Relaxed surfaces of Sc3B3N (R-3m)

Miller indices refer to the conventional cell with roughly a = 3.1 Å, c = 55.5 Å. A slab's termination, or an adsorbate's site, needn't be the most stable one. Unless it was free, the lattice is the bulk crystal's, which may come from another functional.

A (0001) slab (6 B, 2 N and 6 Sc atoms), relaxed in PBEsol:
14
Lattice="3.1444 0 0 -1.5722 2.7231 0 0 0 30.3126" pbc="T T F"
Sc 0 0 7.456
N 1.572 0.908 8.585
Sc 0 1.815 9.93
B 0 0 11.672
B 1.572 0.908 11.695
Sc 0 1.815 13.415
B 0 0 15.158
B 1.572 0.908 15.155
Sc 0 1.815 16.898
B 0 0 18.618
B 1.572 0.908 18.64
Sc 0 1.815 20.383
N 0 0 21.728
Sc 1.572 0.908 22.856
